Relaxed structures: Fd-3m Si(100) on I-42d CuBSe2(101)

4 cells of Si(100) on 2 of CuBSe2(101), with [001] along [010]; the film is strained by +1.2% and −2.9% in the plane and +0.9% along its normal. The learned potential PET-MAD placed the film on the substrate, for up to three pairs of terminations. DFT then relaxed up to 6 Å on each side of the interface, with the rest of the substrate held and the rest of the film rigid, and the same atoms of each slab alone.

The interface (B16Cu16H8Se32Si68), relaxed in r2SCAN+rVV10:
140
Lattice="5.2733 0 0 0 10.9908 0 0 0 56" pbc="T T F"
Se 3.919 0.525 7.057
Se 1.282 6.02 7.057
Se 3.727 3.812 7.755
Se 1.09 9.307 7.755
B 2.926 1.992 7.94
B 0.29 7.487 7.94
B 2.629 5.412 8.475
B 5.266 10.907 8.475
Se 1.237 1.632 8.87
Se 3.874 7.128 8.87
Cu 5.215 3.471 9.602
Cu 2.579 8.966 9.602
Se 1.568 5.069 10.229
Se 4.205 10.565 10.229
Cu 2.64 1.29 10.762
Cu 0.004 6.785 10.762
Se 3.953 3.096 11.578
Se 1.316 8.592 11.578
B 2.634 4.658 11.953
B 5.271 10.153 11.953
Se 1.075 0.86 12.521
Se 3.712 6.356 12.521
B 0 2.55 13.1
B 2.637 8.046 13.1
Se 1.318 4.124 13.464
Se 3.955 9.619 13.464
Cu 2.637 0.435 14.256
Cu 0 5.931 14.256
Se 4.198 2.125 14.834
Se 1.562 7.621 14.834
Cu 2.637 3.815 15.413
Cu 0 9.311 15.413
Se 1.318 0.127 16.205
Se 3.955 5.622 16.205
B 0 1.7 16.57
B 2.637 7.196 16.57
Se 1.075 3.39 17.148
Se 3.712 8.886 17.148
B 0 5.08 17.726
B 2.637 10.576 17.726
Se 3.955 1.159 18.091
Se 1.318 6.654 18.091
Cu 2.637 2.965 18.883
Cu 0 8.461 18.883
Se 1.566 10.171 19.437
Se 4.208 4.623 19.476
Cu 2.583 6.259 20.032
Cu 5.241 0.82 20.06
Se 3.872 8.091 20.73
Se 1.344 2.611 20.848
B 0.019 4.21 21.221
B 2.614 9.695 21.159
Se 1.062 5.883 21.798
Se 3.788 0.33 21.855
B 2.719 2.066 22.33
B 5.165 7.56 22.253
Se 1.136 9.209 22.557
Se 3.989 3.66 22.764
Cu 2.116 5.085 23.808
Se 3.874 7.14 23.857
Cu 5.188 10.899 24.104
Se 1.962 1.651 24.158
Cu 2.563 8.936 24.473
Cu 0.118 3.114 24.676
Si 3.997 1.293 25.58
Si 0.973 5.025 25.807
Si 1.245 9.969 25.92
Si 4.575 6.699 26.045
Si 5.241 3.167 27.032
Si 2.591 0.342 27.217
Si 2.671 5.862 27.18
Si 5.265 8.577 27.245
Si 1.273 1.787 28.471
Si 3.896 4.408 28.515
Si 1.374 7.239 28.582
Si 3.89 9.923 28.568
Si 5.247 0.36 29.863
Si 2.584 3.091 29.915
Si 5.251 5.826 29.868
Si 2.611 8.601 29.972
Si 3.925 1.724 31.275
Si 1.289 4.472 31.275
Si 3.925 7.219 31.275
Si 1.289 9.967 31.275
Si 2.607 0.35 32.644
Si 5.244 3.098 32.644
Si 2.607 5.846 32.644
Si 5.244 8.593 32.644
Si 1.289 1.724 34.013
Si 3.925 4.472 34.013
Si 1.289 7.219 34.013
Si 3.925 9.967 34.013
Si 5.244 0.35 35.383
Si 2.607 3.098 35.383
Si 5.244 5.846 35.383
Si 2.607 8.593 35.383
Si 3.925 1.724 36.752
Si 1.289 4.472 36.752
Si 3.925 7.219 36.752
Si 1.289 9.967 36.752
Si 2.607 0.35 38.121
Si 5.244 3.098 38.121
Si 2.607 5.846 38.121
Si 5.244 8.593 38.121
Si 1.289 1.724 39.491
Si 3.925 4.472 39.491
Si 1.289 7.219 39.491
Si 3.925 9.967 39.491
Si 5.244 0.35 40.86
Si 2.607 3.098 40.86
Si 5.244 5.846 40.86
Si 2.607 8.593 40.86
Si 3.925 1.724 42.229
Si 1.289 4.472 42.229
Si 3.925 7.219 42.229
Si 1.289 9.967 42.229
Si 2.609 0.348 43.594
Si 5.246 3.096 43.594
Si 2.609 5.843 43.594
Si 5.246 8.591 43.594
Si 1.308 1.737 44.961
Si 3.945 4.485 44.961
Si 1.308 7.233 44.961
Si 3.945 9.98 44.961
Si 5.267 0.364 46.326
Si 2.63 3.112 46.326
Si 5.267 5.859 46.326
Si 2.63 8.607 46.326
Si 3.713 1.512 47.629
Si 1.077 4.26 47.629
Si 3.713 7.008 47.629
Si 1.077 9.755 47.629
H 2.644 0.507 47.852
H 0.007 3.255 47.852
H 2.644 6.003 47.852
H 0.007 8.751 47.852
H 4.135 1.878 49.005
H 1.498 4.625 49.005
H 4.135 7.373 49.005
H 1.498 10.121 49.005

The strained slab of Fd-3m Si(100) alone (H8Si68), relaxed in r2SCAN+rVV10:
76
Lattice="5.2733 0 0 0 10.9908 0 0 0 38.4" pbc="T T F"
Si 1.644 3.939 7.533
Si 1.644 9.433 7.538
Si 3.176 2.33 8.225
Si 3.175 7.822 8.225
Si 2.518 0.187 8.913
Si 2.52 5.679 8.914
Si 5.263 3.077 8.988
Si 5.261 8.571 8.991
Si 1.232 1.618 10.347
Si 1.231 7.11 10.346
Si 3.977 4.508 10.36
Si 3.975 10.007 10.359
Si 2.619 3.05 11.675
Si 2.618 8.545 11.673
Si 5.259 0.3 11.801
Si 5.258 5.795 11.801
Si 3.932 1.669 13.105
Si 1.296 4.417 13.105
Si 3.932 7.165 13.105
Si 1.296 9.912 13.105
Si 2.614 0.295 14.475
Si 5.251 3.043 14.475
Si 2.614 5.791 14.475
Si 5.251 8.539 14.475
Si 1.296 1.669 15.844
Si 3.932 4.417 15.844
Si 1.296 7.165 15.844
Si 3.932 9.912 15.844
Si 5.251 0.295 17.213
Si 2.614 3.043 17.213
Si 5.251 5.791 17.213
Si 2.614 8.539 17.213
Si 3.932 1.669 18.583
Si 1.296 4.417 18.583
Si 3.932 7.165 18.583
Si 1.296 9.912 18.583
Si 2.614 0.295 19.952
Si 5.251 3.043 19.952
Si 2.614 5.791 19.952
Si 5.251 8.539 19.952
Si 1.296 1.669 21.322
Si 3.932 4.417 21.322
Si 1.296 7.165 21.322
Si 3.932 9.912 21.322
Si 5.251 0.295 22.691
Si 2.614 3.043 22.691
Si 5.251 5.791 22.691
Si 2.614 8.539 22.691
Si 3.932 1.669 24.06
Si 1.296 4.417 24.06
Si 3.932 7.165 24.06
Si 1.296 9.912 24.06
Si 2.616 0.293 25.425
Si 5.253 3.041 25.425
Si 2.616 5.789 25.425
Si 5.253 8.536 25.425
Si 1.315 1.683 26.792
Si 3.952 4.43 26.792
Si 1.315 7.178 26.792
Si 3.952 9.926 26.792
Si 0 0.309 28.157
Si 2.637 3.057 28.157
Si 0 5.805 28.157
Si 2.637 8.552 28.157
Si 3.72 1.458 29.46
Si 1.084 4.205 29.46
Si 3.72 6.953 29.46
Si 1.084 9.701 29.46
H 2.651 0.453 29.683
H 0.014 3.2 29.683
H 2.651 5.948 29.683
H 0.014 8.696 29.683
H 4.142 1.823 30.836
H 1.506 4.571 30.836
H 4.142 7.318 30.836
H 1.506 10.066 30.836

The interface (B16Cu16H8Se32Si68), relaxed in r2SCAN+rVV10:
140
Lattice="5.2733 0 0 0 10.9908 0 0 0 56" pbc="T T F"
Se 1.959 2.655 6.999
Se 4.596 8.151 6.999
Cu 0.083 1.523 7.268
Cu 2.72 7.018 7.268
Cu 0.25 3.924 8.051
Cu 2.887 9.419 8.051
Se 3.881 0.511 8.6
Se 1.244 6.006 8.6
B 2.577 2.156 8.899
B 5.213 7.652 8.899
Se 3.709 3.82 9.528
Se 1.072 9.315 9.528
B 0.003 0.025 10.097
B 2.639 5.52 10.097
Se 1.303 1.599 10.464
Se 3.94 7.095 10.464
Cu 5.271 3.41 11.253
Cu 2.634 8.906 11.253
Se 1.562 5.089 11.829
Se 4.199 10.585 11.829
Cu 2.637 1.285 12.403
Cu 0 6.781 12.403
Se 3.955 3.092 13.195
Se 1.318 8.588 13.195
B 2.637 4.666 13.56
B 0 10.161 13.56
Se 1.075 0.86 14.138
Se 3.712 6.356 14.138
B 0 2.55 14.717
B 2.637 8.046 14.717
Se 1.318 4.124 15.082
Se 3.955 9.619 15.082
Cu 2.637 0.435 15.873
Cu 0 5.931 15.873
Se 4.198 2.125 16.452
Se 1.562 7.621 16.452
Cu 2.637 3.815 17.03
Cu 0 9.311 17.03
Se 1.318 0.127 17.822
Se 3.955 5.622 17.822
B 0 1.7 18.187
B 2.637 7.196 18.187
Se 1.075 3.39 18.765
Se 3.712 8.886 18.765
B 2.641 10.594 19.308
B 5.267 5.071 19.366
Se 3.943 1.176 19.69
Se 1.348 6.609 19.755
Cu 0.098 8.471 20.403
Cu 2.632 2.984 20.521
Se 1.571 10.205 21
Se 4.198 4.659 21.159
Cu 5.192 0.812 21.648
Cu 2.548 6.293 21.827
Se 3.98 8.149 22.257
Se 1.256 2.584 22.421
B 2.728 9.727 22.628
B 5.224 4.098 22.907
Se 3.75 0.316 23.445
Se 0.944 5.948 23.598
B 5.194 7.971 23.858
B 2.389 1.774 23.966
Se 1.482 9.216 24.112
Se 3.697 3.575 24.311
Si 1.396 1.211 25.75
Si 4.824 8.153 25.858
Si 1.21 6.408 26.032
Si 4.881 2.775 26.152
Si 0.471 10.171 26.913
Si 3.073 7.314 27.134
Si 3.064 1.856 27.302
Si 0.458 4.602 27.29
Si 1.79 8.835 28.423
Si 4.416 0.385 28.508
Si 1.835 3.294 28.648
Si 4.34 5.971 28.586
Si 0.471 7.406 29.844
Si 0.439 1.846 29.881
Si 3.091 10.088 29.922
Si 3.108 4.634 30.006
Si 1.777 0.497 31.282
Si 4.414 3.245 31.282
Si 1.777 5.992 31.282
Si 4.414 8.74 31.282
Si 3.096 1.871 32.651
Si 0.459 4.618 32.651
Si 3.096 7.366 32.651
Si 0.459 10.114 32.651
Si 4.414 0.497 34.021
Si 1.777 3.245 34.021
Si 4.414 5.992 34.021
Si 1.777 8.74 34.021
Si 0.459 1.871 35.39
Si 3.096 4.618 35.39
Si 0.459 7.366 35.39
Si 3.096 10.114 35.39
Si 1.777 0.497 36.759
Si 4.414 3.245 36.759
Si 1.777 5.992 36.759
Si 4.414 8.74 36.759
Si 3.096 1.871 38.129
Si 0.459 4.618 38.129
Si 3.096 7.366 38.129
Si 0.459 10.114 38.129
Si 4.414 0.497 39.498
Si 1.777 3.245 39.498
Si 4.414 5.992 39.498
Si 1.777 8.74 39.498
Si 0.459 1.871 40.868
Si 3.096 4.618 40.868
Si 0.459 7.366 40.868
Si 3.096 10.114 40.868
Si 1.777 0.497 42.237
Si 4.414 3.245 42.237
Si 1.777 5.992 42.237
Si 4.414 8.74 42.237
Si 3.098 1.869 43.602
Si 0.462 4.616 43.602
Si 3.098 7.364 43.602
Si 0.462 10.112 43.602
Si 4.434 0.51 44.969
Si 1.797 3.258 44.969
Si 4.434 6.006 44.969
Si 1.797 8.754 44.969
Si 0.482 1.885 46.334
Si 3.119 4.632 46.334
Si 0.482 7.38 46.334
Si 3.119 10.128 46.334
Si 1.565 0.285 47.637
Si 4.202 3.033 47.637
Si 1.565 5.781 47.637
Si 4.202 8.528 47.637
H 3.133 2.028 47.859
H 0.496 4.776 47.859
H 3.133 7.524 47.859
H 0.496 10.271 47.859
H 1.987 0.651 49.012
H 4.624 3.398 49.012
H 1.987 6.146 49.012
H 4.624 8.894 49.012
